Relaxed point defects in Co14Al (P42/mnm)

Each is one defect in a periodic cell, named by the atoms that it adds and removes. Nearby atoms may have rearranged, and its site needn't be the most stable one. Unless it was free, the lattice is the bulk crystal's, which may come from another functional.

One interstitial Ne atom (Al6Co84Ne, net moment 150.6 μB), relaxed in r2SCAN with the lattice free:
91
Lattice="-0.0738 -0.0114 13.7379 8.7352 0.0013 -13.7841 -0.0833 8.4967 13.73" pbc="T T T"
Al 8.687 0.023 -9.167
Co 5.486 0.271 -6.912
Co 7.781 0.773 -6.932
Co 8.385 3.04 -6.928
Co 6.374 0.502 -4.686
Co 4.049 1.112 -4.595
Co 8.071 2.242 -4.645
Co 5.95 2.64 -3.518
Co 5.519 0.305 -2.483
Co 7.804 0.78 -2.365
Co 6.683 4.745 -2.4
Co 3.753 1.916 -2.288
Co 8.388 3.039 -2.34
Co 5.937 2.633 -1.213
Co 6.33 0.55 -0.036
Co 8.046 2.266 -0.03
Co 7.519 4.586 -0.048
Co 4.017 1.185 0.074
Co 7.209 6.906 1.048
Co 1.582 1.588 1.137
Co 5.899 2.868 1.057
Co 5.508 0.604 2.174
Co 7.846 0.791 2.226
Co 8.34 3.1 2.22
Co 3.725 2.108 2.268
Al 4.316 4.425 2.319
Co 6.65 4.872 2.269
Co 5.272 6.856 3.152
Co 7.488 6.878 3.302
Co 1.557 1.561 3.424
Co 5.904 2.745 3.379
Co 6.269 0.417 4.409
Co 4.026 1.172 4.505
Co 7.987 2.259 4.514
Co 7.453 4.561 4.536
Co 3.386 3.426 4.579
Co 1.085 3.907 4.556
Co 5.125 5.039 4.684
Co 4.363 7.406 5.043
Co 6.919 6.898 5.588
Co 1.525 1.551 5.725
Co 5.862 2.583 5.651
Co 2.687 5.731 5.736
Co 3.662 1.886 6.834
Co 6.596 4.726 6.811
Co 1.938 3.636 6.864
Al 4.267 4.141 6.865
Co 4.886 6.399 6.976
Co 5.868 2.612 7.949
Co 7.056 6.898 7.886
Co 1.525 1.514 8.003
Co 2.655 5.711 8.008
Co 3.36 3.349 9.115
Co 7.441 4.513 9.066
Co 5.141 4.974 9.078
Co 0.53 6.178 9.116
Co 4.53 7.328 9.051
Co 2.223 7.893 9.139
Al 8.599 8.466 9.094
Co 1.084 3.879 9.16
Co 7.044 6.873 10.189
Co 1.519 1.54 10.296
Co 2.629 5.734 10.268
Co 4.888 6.411 11.128
Al 4.252 4.166 11.327
Co 3.057 8.162 11.325
Co 1.946 3.64 11.449
Co 0.224 5.344 11.381
Co 0.783 7.641 11.409
Co 6.969 6.916 12.474
Co 1.543 1.498 12.579
Co 2.717 5.805 12.562
Co 4.541 7.54 12.992
Co 5.198 4.996 13.401
Co 0.504 6.206 13.586
Co 3.399 3.473 13.719
Co 1.077 3.888 13.688
Co 2.265 7.939 13.733
Co 2.342 5.675 14.855
Ne 4.513 6.742 14.905
Co 0.259 5.375 16.015
Co 0.893 7.673 15.974
Co 1.923 3.685 16.068
Co 3.106 8.348 16.245
Co 2.661 5.929 17.169
Co 0.534 6.2 18.404
Co 2.13 7.969 18.394
Co 0.15 5.332 20.601
Co 0.694 7.637 20.606
Co 2.995 8.117 20.691
Al -0.144 8.483 27.431
